Relaxed structures: Pm-3m TaIr3(110) on Fd-3m ScNi2(110)

3 cells of TaIr3(110) on 2 of ScNi2(110), with [1-11] along [001]; the film is strained by +1.6% and +1.6% in the plane and −0.5% along its normal. The learned potential PET-MAD placed the film on the substrate, for up to three pairs of terminations. DFT then relaxed up to 6 Å on each side of the interface, with the rest of the substrate held and the rest of the film rigid, and the same atoms of each slab alone.

The interface (45 Ir, 40 Ni, 20 Sc and 15 Ta atoms), relaxed in r2SCAN+rVV10:
120
Lattice="0 6.8377 0 -9.67 0 0 0 0 38.4" pbc="T T F"
Sc -7.25 3.288 7.221
Sc -2.415 3.288 7.221
Sc -9.666 5.26 7.221
Sc -4.831 5.26 7.221
Ni -8.464 0.855 7.422
Ni -6.046 0.852 7.425
Ni -3.629 0.855 7.422
Ni -1.211 0.852 7.425
Ni -4.837 2.69 8.223
Ni -0.002 2.69 8.223
Ni -7.254 5.856 8.223
Ni -2.419 5.856 8.223
Ni -8.462 4.272 9.53
Ni -6.044 4.276 9.53
Ni -3.627 4.272 9.53
Ni -1.209 4.276 9.53
Sc -9.665 0.018 9.622
Sc -4.83 0.018 9.622
Sc -7.248 1.692 9.622
Sc -2.413 1.692 9.622
Ni -4.834 2.577 10.733
Ni 0.001 2.577 10.733
Ni -7.252 5.971 10.732
Ni -2.417 5.971 10.732
Ni -8.461 0.855 11.942
Ni -6.044 0.855 11.942
Ni -3.626 0.855 11.942
Ni -1.209 0.855 11.942
Sc -7.253 3.419 11.942
Sc -2.418 3.419 11.942
Sc -4.835 5.128 11.942
Sc 0 5.128 11.942
Ni -9.669 2.563 13.137
Ni -4.83 2.575 13.129
Ni -7.253 5.983 13.137
Ni -2.422 5.972 13.129
Ni -8.461 4.273 14.338
Ni -6.042 4.276 14.334
Ni -3.625 4.273 14.342
Ni -1.21 4.271 14.334
Sc -7.257 1.731 14.365
Sc -2.404 1.714 14.353
Sc -9.665 6.816 14.366
Sc -4.847 6.833 14.352
Ni -4.845 2.567 15.518
Ni -0.005 2.57 15.531
Ni -7.246 5.975 15.53
Ni -2.405 5.98 15.519
Ni -6.042 0.845 16.742
Ni -8.459 0.854 16.706
Ni -3.624 0.855 16.696
Ni -1.206 0.862 16.747
Sc -2.446 3.365 16.834
Sc -4.803 5.18 16.832
Sc -7.239 3.377 16.873
Sc -0.011 5.17 16.873
Ni -9.657 2.525 17.921
Ni -4.845 2.478 17.945
Ni -7.259 6.022 17.92
Ni -2.408 6.066 17.947
Ir -2.605 1.774 18.94
Ir -4.649 6.774 18.937
Ir -7.53 1.847 19.027
Ir -9.384 6.698 19.028
Ir -1.224 4.229 19.118
Ir -6.023 4.317 19.118
Ta -8.458 4.273 20.244
Ir -3.623 4.274 20.294
Ta -5.234 2.033 20.445
Ir -0.364 2.019 20.446
Ir -6.883 6.526 20.447
Ta -2.011 6.514 20.445
Ir -2.799 2.011 21.73
Ir -4.447 6.535 21.73
Ir -7.638 2.01 21.757
Ir -6.04 4.276 21.797
Ir -1.207 4.27 21.797
Ir -9.279 6.536 21.757
Ir -5.224 1.99 23.119
Ta -0.391 1.99 23.117
Ir -8.458 4.273 23.096
Ta -3.623 4.273 23.05
Ta -6.855 6.556 23.118
Ir -2.023 6.556 23.119
Ir -7.652 1.994 24.471
Ir -2.818 1.994 24.47
Ir -6.041 4.273 24.47
Ir -1.205 4.273 24.471
Ir -9.264 6.553 24.47
Ir -4.428 6.553 24.471
Ta -5.235 1.993 25.838
Ir -0.402 1.994 25.837
Ta -8.458 4.273 25.838
Ir -3.626 4.273 25.837
Ir -6.849 6.552 25.837
Ta -2.012 6.552 25.838
Ir -7.654 1.99 27.212
Ir -2.814 1.995 27.212
Ir -6.038 4.274 27.212
Ir -1.207 4.269 27.212
Ir -4.43 6.549 27.212
Ir -9.261 6.554 27.212
Ir -5.236 1.993 28.573
Ta -0.401 1.993 28.58
Ir -8.46 4.272 28.573
Ta -3.625 4.272 28.58
Ta -6.848 6.552 28.58
Ir -2.013 6.551 28.573
Ir -7.64 2.008 30.026
Ir -2.828 1.975 30.023
Ir -6.051 4.254 30.023
Ir -1.193 4.288 30.026
Ir -9.274 6.533 30.023
Ir -4.416 6.567 30.026
Ta -5.232 1.994 31.127
Ta -8.455 4.273 31.127
Ta -2.008 6.553 31.127
Ir -0.4 1.991 31.163
Ir -3.624 4.27 31.163
Ir -6.847 6.549 31.163

The strained slab of Pm-3m TaIr3(110) alone (45 Ir and 15 Ta atoms), relaxed in r2SCAN+rVV10:
60
Lattice="0 6.8377 0 -9.67 0 0 0 0 25.6" pbc="T T F"
Ir -7.623 2.03 6.797
Ir -2.844 1.959 6.797
Ir -6.067 4.238 6.797
Ir -1.177 4.309 6.797
Ir -9.291 6.517 6.797
Ir -4.4 6.588 6.797
Ta -5.234 1.995 7.981
Ta -8.458 4.274 7.981
Ta -2.011 6.553 7.981
Ir -0.399 1.994 8.068
Ir -3.622 4.273 8.068
Ir -6.845 6.553 8.068
Ir -7.655 2.001 9.417
Ir -2.812 1.988 9.417
Ir -6.036 4.267 9.417
Ir -1.208 4.28 9.417
Ir -9.259 6.546 9.417
Ir -4.432 6.559 9.417
Ir -5.234 1.994 10.769
Ta -0.399 1.995 10.755
Ir -8.457 4.274 10.769
Ta -3.623 4.274 10.755
Ta -6.846 6.553 10.755
Ir -2.011 6.553 10.769
Ir -7.651 1.995 12.121
Ir -2.817 1.995 12.12
Ir -6.04 4.274 12.12
Ir -1.204 4.274 12.121
Ir -9.263 6.553 12.12
Ir -4.428 6.553 12.121
Ta -5.234 1.994 13.488
Ir -0.401 1.994 13.488
Ta -8.457 4.273 13.488
Ir -3.625 4.274 13.488
Ir -6.848 6.553 13.488
Ta -2.011 6.553 13.488
Ir -7.653 1.991 14.863
Ir -2.813 1.996 14.862
Ir -6.037 4.275 14.862
Ir -1.206 4.27 14.863
Ir -4.429 6.549 14.863
Ir -9.26 6.554 14.862
Ir -5.236 1.994 16.223
Ta -0.4 1.994 16.23
Ir -8.459 4.273 16.223
Ta -3.624 4.273 16.23
Ta -6.847 6.552 16.23
Ir -2.012 6.552 16.223
Ir -7.639 2.009 17.676
Ir -2.827 1.976 17.673
Ir -6.05 4.255 17.673
Ir -1.192 4.288 17.676
Ir -9.274 6.534 17.673
Ir -4.416 6.568 17.676
Ta -5.231 1.995 18.777
Ir -0.399 1.992 18.814
Ta -8.454 4.274 18.777
Ir -3.623 4.271 18.814
Ir -6.846 6.55 18.814
Ta -2.007 6.553 18.777

The interface (45 Ir, 40 Ni, 20 Sc and 15 Ta atoms), relaxed in r2SCAN+rVV10:
120
Lattice="0 6.8377 0 -9.67 0 0 0 0 38.4" pbc="T T F"
Ni -9.667 2.414 6.976
Ni -4.832 2.414 6.976
Ni -7.249 6.137 6.978
Ni -2.414 6.137 6.978
Sc -7.25 1.799 7.886
Sc -2.415 1.799 7.886
Sc -9.668 6.745 7.882
Sc -4.833 6.745 7.882
Ni -8.462 4.273 8.098
Ni -6.044 4.275 8.097
Ni -3.627 4.273 8.098
Ni -1.209 4.275 8.097
Ni -4.835 2.55 9.254
Ni 0 2.55 9.254
Ni -7.253 5.996 9.255
Ni -2.418 5.996 9.255
Ni -8.46 0.857 10.424
Ni -6.044 0.853 10.424
Ni -3.625 0.857 10.424
Ni -1.208 0.853 10.424
Sc -7.252 3.414 10.41
Sc -2.417 3.414 10.41
Sc -4.835 5.133 10.409
Sc 0.001 5.133 10.409
Ni -4.835 2.559 11.638
Ni 0 2.559 11.638
Ni -7.252 5.989 11.639
Ni -2.417 5.989 11.639
Sc -4.83 0.026 12.806
Sc -0.01 0.018 12.819
Sc -7.258 1.675 12.798
Sc -2.409 1.687 12.814
Ni -8.47 4.28 12.815
Ni -6.045 4.272 12.808
Ni -3.62 4.266 12.816
Ni -1.21 4.272 12.835
Ni -4.823 2.559 14.044
Ni -7.266 5.983 14.046
Ni -9.646 2.578 14.073
Ni -2.442 5.966 14.076
Sc -7.236 3.4 15.113
Sc -4.861 5.128 15.122
Ni -6.043 0.855 15.206
Ni -1.208 0.857 15.203
Sc -2.385 3.353 15.194
Sc -0.045 5.178 15.196
Ni -8.466 0.836 15.262
Ni -3.623 0.866 15.264
Ni -4.92 2.534 16.492
Ni -7.164 6.016 16.487
Ni -0.134 2.429 16.559
Ni -2.274 6.127 16.559
Ni -8.454 4.198 17.107
Ni -3.598 4.368 17.108
Sc -7.3 1.801 17.616
Sc -4.804 6.74 17.613
Sc -2.582 1.901 17.863
Ni -6.036 4.269 17.918
Ni -1.202 4.264 17.913
Sc -9.519 6.634 17.865
Ir -6.907 6.448 19.248
Ir -0.351 2.027 19.259
Ir -5.212 2.056 19.253
Ir -2.098 6.483 19.25
Ir -3.673 4.229 19.389
Ir -8.471 4.271 19.392
Ta -7.657 1.956 20.647
Ir -2.828 1.959 20.646
Ta -1.229 4.255 20.58
Ir -9.295 6.549 20.648
Ta -4.466 6.547 20.646
Ir -6.066 4.252 20.652
Ir -5.264 1.967 22.004
Ir -0.432 1.976 22.009
Ir -8.485 4.242 22.044
Ir -3.642 4.261 22.043
Ir -6.864 6.536 22.003
Ir -2.025 6.529 22.006
Ta -2.833 1.974 23.346
Ta -6.064 4.252 23.342
Ta -9.293 6.531 23.346
Ir -7.676 1.967 23.359
Ir -1.229 4.252 23.37
Ir -4.451 6.536 23.358
Ir -5.258 1.973 24.727
Ir -0.422 1.973 24.728
Ir -8.481 4.252 24.727
Ir -3.645 4.252 24.728
Ir -6.869 6.531 24.728
Ir -2.034 6.531 24.727
Ta -7.676 1.972 26.095
Ir -2.843 1.972 26.095
Ir -6.066 4.252 26.095
Ta -1.229 4.251 26.095
Ir -9.289 6.531 26.095
Ta -4.452 6.531 26.095
Ir -5.255 1.974 27.469
Ir -0.424 1.969 27.47
Ir -3.647 4.248 27.47
Ir -8.478 4.253 27.469
Ir -6.87 6.527 27.47
Ir -2.031 6.532 27.469
Ir -7.677 1.972 28.83
Ta -2.842 1.972 28.837
Ta -6.065 4.251 28.837
Ir -1.23 4.251 28.83
Ta -9.288 6.53 28.837
Ir -4.453 6.53 28.83
Ir -5.268 1.954 30.28
Ir -0.41 1.987 30.283
Ir -8.492 4.233 30.28
Ir -3.633 4.266 30.283
Ir -6.857 6.546 30.283
Ir -2.045 6.512 30.28
Ta -7.672 1.973 31.384
Ir -2.841 1.97 31.42
Ir -6.064 4.249 31.42
Ta -1.225 4.252 31.384
Ir -9.287 6.528 31.42
Ta -4.449 6.531 31.384

The interface (45 Ir, 40 Ni, 20 Sc and 15 Ta atoms), relaxed in r2SCAN+rVV10:
120
Lattice="0 6.8377 0 -9.67 0 0 0 0 38.4" pbc="T T F"
Sc -7.25 3.288 7.177
Sc -2.415 3.288 7.177
Sc -9.666 5.26 7.178
Sc -4.831 5.26 7.178
Ni -8.464 0.855 7.378
Ni -6.046 0.852 7.381
Ni -3.629 0.855 7.378
Ni -1.211 0.852 7.381
Ni -4.837 2.69 8.179
Ni -0.002 2.69 8.179
Ni -7.254 5.856 8.18
Ni -2.419 5.856 8.18
Ni -8.462 4.272 9.487
Ni -6.044 4.276 9.486
Ni -3.627 4.272 9.487
Ni -1.209 4.276 9.486
Sc -9.665 0.018 9.579
Sc -4.83 0.018 9.579
Sc -7.248 1.692 9.578
Sc -2.413 1.692 9.578
Ni -4.834 2.577 10.69
Ni 0.001 2.577 10.69
Ni -7.252 5.971 10.688
Ni -2.417 5.971 10.688
Ni -8.461 0.855 11.899
Ni -6.044 0.855 11.899
Ni -3.626 0.855 11.899
Ni -1.209 0.855 11.899
Sc -7.253 3.419 11.899
Sc -2.418 3.419 11.899
Sc -4.835 5.128 11.899
Sc 0 5.128 11.899
Ni -9.666 2.563 13.101
Ni -4.837 2.56 13.094
Ni -7.249 5.987 13.093
Ni -2.419 5.984 13.101
Sc -9.668 0.017 14.282
Sc -7.247 1.715 14.317
Sc -2.414 1.693 14.283
Ni -8.463 4.282 14.29
Ni -6.041 4.274 14.297
Ni -3.619 4.264 14.29
Ni -1.206 4.274 14.286
Sc -4.834 6.832 14.317
Ni -4.824 2.564 15.513
Ni 0 2.603 15.522
Ni -2.412 5.943 15.522
Ni -7.257 5.984 15.513
Ni -1.205 0.853 16.649
Ni -3.644 0.793 16.717
Ni -8.435 0.917 16.717
Ni -6.04 0.855 16.684
Sc -2.43 3.307 16.72
Sc -7.276 3.465 16.698
Sc -4.803 5.083 16.699
Sc -9.649 5.241 16.718
Ni -4.899 2.479 17.914
Ni -7.179 6.069 17.914
Ni -0.095 2.481 17.956
Ni -2.316 6.063 17.956
Ir -2.713 1.963 19.049
Ir -9.363 6.587 19.047
Ta -7.528 1.834 19.122
Ir -6.038 4.275 19.12
Ta -4.548 6.718 19.121
Ta -1.2 4.275 19.315
Ir -8.454 4.24 20.306
Ir -3.62 4.313 20.302
Ir -5.196 2.032 20.428
Ir -0.38 1.974 20.447
Ir -6.878 6.52 20.428
Ir -2.023 6.577 20.448
Ir -7.632 2.007 21.784
Ta -2.789 2 21.788
Ta -6.036 4.276 21.838
Ir -4.442 6.544 21.783
Ta -9.285 6.551 21.788
Ir -1.202 4.276 21.869
Ir -8.444 4.27 23.142
Ir -3.63 4.282 23.142
Ir -5.232 1.994 23.163
Ir -0.386 1.99 23.168
Ir -6.842 6.557 23.163
Ir -2.019 6.562 23.168
Ta -7.648 1.996 24.522
Ir -2.815 1.996 24.522
Ir -6.038 4.276 24.522
Ta -1.201 4.275 24.522
Ir -9.262 6.555 24.522
Ta -4.425 6.555 24.522
Ir -5.229 1.997 25.89
Ir -0.395 1.997 25.889
Ir -8.453 4.276 25.89
Ir -3.619 4.276 25.889
Ir -6.842 6.555 25.889
Ir -2.006 6.555 25.89
Ir -7.649 1.995 27.261
Ta -2.814 1.997 27.278
Ta -6.037 4.276 27.278
Ir -1.202 4.274 27.261
Ta -9.26 6.555 27.278
Ir -4.426 6.553 27.261
Ir -5.229 1.994 28.608
Ir -0.395 1.995 28.607
Ir -8.452 4.273 28.608
Ir -3.618 4.274 28.607
Ir -6.842 6.553 28.607
Ir -2.005 6.553 28.608
Ir -2.81 1.995 29.961
Ir -6.034 4.274 29.961
Ir -9.257 6.554 29.961
Ta -7.647 1.997 30.072
Ta -1.2 4.277 30.072
Ta -4.423 6.556 30.072
Ir -5.248 1.967 31.227
Ir -0.373 2.022 31.223
Ir -8.471 4.246 31.227
Ir -3.596 4.301 31.223
Ir -2.025 6.526 31.227
Ir -6.819 6.58 31.223

The strained slab of Pm-3m TaIr3(110) alone (45 Ir and 15 Ta atoms), relaxed in r2SCAN+rVV10:
60
Lattice="0 6.8377 0 -9.67 0 0 0 0 25.6" pbc="T T F"
Ta -7.647 1.999 6.849
Ir -2.812 1.998 6.819
Ir -6.035 4.277 6.819
Ta -1.2 4.278 6.849
Ir -9.259 6.556 6.819
Ta -4.423 6.557 6.849
Ir -5.242 1.987 7.922
Ir -0.382 2.009 7.922
Ir -8.465 4.267 7.922
Ir -3.605 4.288 7.922
Ir -2.019 6.546 7.922
Ir -6.829 6.567 7.922
Ir -7.647 1.998 9.369
Ta -2.812 1.998 9.404
Ta -6.035 4.278 9.404
Ir -1.201 4.277 9.369
Ta -9.259 6.557 9.404
Ir -4.424 6.556 9.369
Ir -5.23 1.997 10.745
Ir -0.394 1.999 10.745
Ir -8.454 4.276 10.745
Ir -3.617 4.279 10.745
Ir -6.841 6.558 10.745
Ir -2.007 6.556 10.745
Ta -7.646 1.998 12.111
Ir -2.813 1.998 12.111
Ir -6.037 4.277 12.111
Ta -1.199 4.277 12.111
Ir -9.26 6.557 12.111
Ta -4.423 6.556 12.111
Ir -5.228 1.999 13.479
Ir -0.394 1.999 13.478
Ir -8.451 4.278 13.479
Ir -3.617 4.278 13.478
Ir -6.84 6.557 13.478
Ir -2.004 6.557 13.479
Ir -7.647 1.997 14.85
Ta -2.812 1.999 14.867
Ta -6.035 4.278 14.867
Ir -1.2 4.276 14.85
Ta -9.259 6.557 14.867
Ir -4.424 6.555 14.85
Ir -5.227 1.996 16.197
Ir -0.393 1.997 16.196
Ir -8.45 4.275 16.197
Ir -3.617 4.276 16.196
Ir -6.84 6.555 16.196
Ir -2.004 6.554 16.197
Ir -2.808 1.997 17.55
Ir -6.032 4.276 17.55
Ir -9.255 6.556 17.55
Ta -7.645 1.999 17.661
Ta -1.198 4.279 17.661
Ta -4.421 6.558 17.661
Ir -5.246 1.969 18.816
Ir -0.371 2.024 18.812
Ir -8.469 4.248 18.816
Ir -3.594 4.303 18.812
Ir -2.023 6.528 18.816
Ir -6.817 6.582 18.812
